Crystal record: CaCu8As4 (I4/m)

The starting structure is a guess, made by putting other elements into another crystal's structure, and relaxing or resizing it with learned potentials.

Method
Structure relaxed by r2SCAN in our DFT code. Also run on that structure: the hybrid HSE06 (our DFT code). Relaxed separately: PBEsol (our DFT code).

Computing times, on virtual CPUs of a shared AMD EPYC server
Method | k-points | One run
r2SCAN (our DFT code) | 9×9×9 | 2.3 min on 2 CPUs
r2SCAN (GPAW) | 9×9×9 | not given
PBEsol (our DFT code) | 9×9×9 | 2.2 min on 2 CPUs
r2SCAN+rVV10 (our DFT code) | 9×9×9 | 95 s on 2 CPUs
HSE06 (our DFT code) | 9×9×9 | 1.9 min on 16 CPUs
One run is the wall time to compute the 13-atom cell from scratch, at fixed geometry with those k-points, plus any analysis of its bands, orbitals and charges, which differs between methods.

HSE06 tends to make a metal's bands too wide and its moments too large, so a GGA is often nearer to measurement. The density of states is a broadened average over interpolated bands, and can be 20% or more from the value at the Fermi level itself.

Structure
The crystal is tetragonal (I4/m). Its primitive cell in extended XYZ format, in Å:
13
Lattice="0 0 3.8315 5.1351 5.1351 -1.9158 -5.1351 5.1351 1.9158" pbc="T T T"
Ca 0 0 0
Cu -1.289 5.42 1.916
Cu 1.289 4.85 1.916
Cu 0.285 6.424 0
Cu -0.285 3.846 3.832
Cu 1.871 7.241 1.916
Cu -1.871 3.029 1.916
Cu 2.106 3.264 0
Cu -2.106 7.006 3.832
As -0.65 7.783 1.916
As 0.65 2.488 1.916
As 2.648 5.785 0
As -2.648 4.485 3.832

Properties
Property | Method and value
Formation energy (eV/atom) | r2SCAN gives −0.210, PBEsol gives −0.175
Volume per atom (Å³) | r2SCAN gives 15.54, PBEsol gives 15.11
Bulk modulus (GPa) | PBEsol gives 89
Density of states within 0.4 eV of E_F (states/eV per atom) | r2SCAN gives 0.30, HSE06 gives 0.23, PBEsol gives 0.32

It has no band gap in r2SCAN, and the states at the Fermi level are mainly As p and Cu d. It has none in HSE06 either. The machine-learned potential SevenNet-0 disagrees on the bulk modulus, giving 65 GPa.

Stability
At 0 K, PBEsol finds no imaginary vibration at the zone centre, though the machine-learned potential SevenNet-0 finds it unstable, with imaginary vibration in a supercell of 26 atoms (down to 25i cm⁻¹).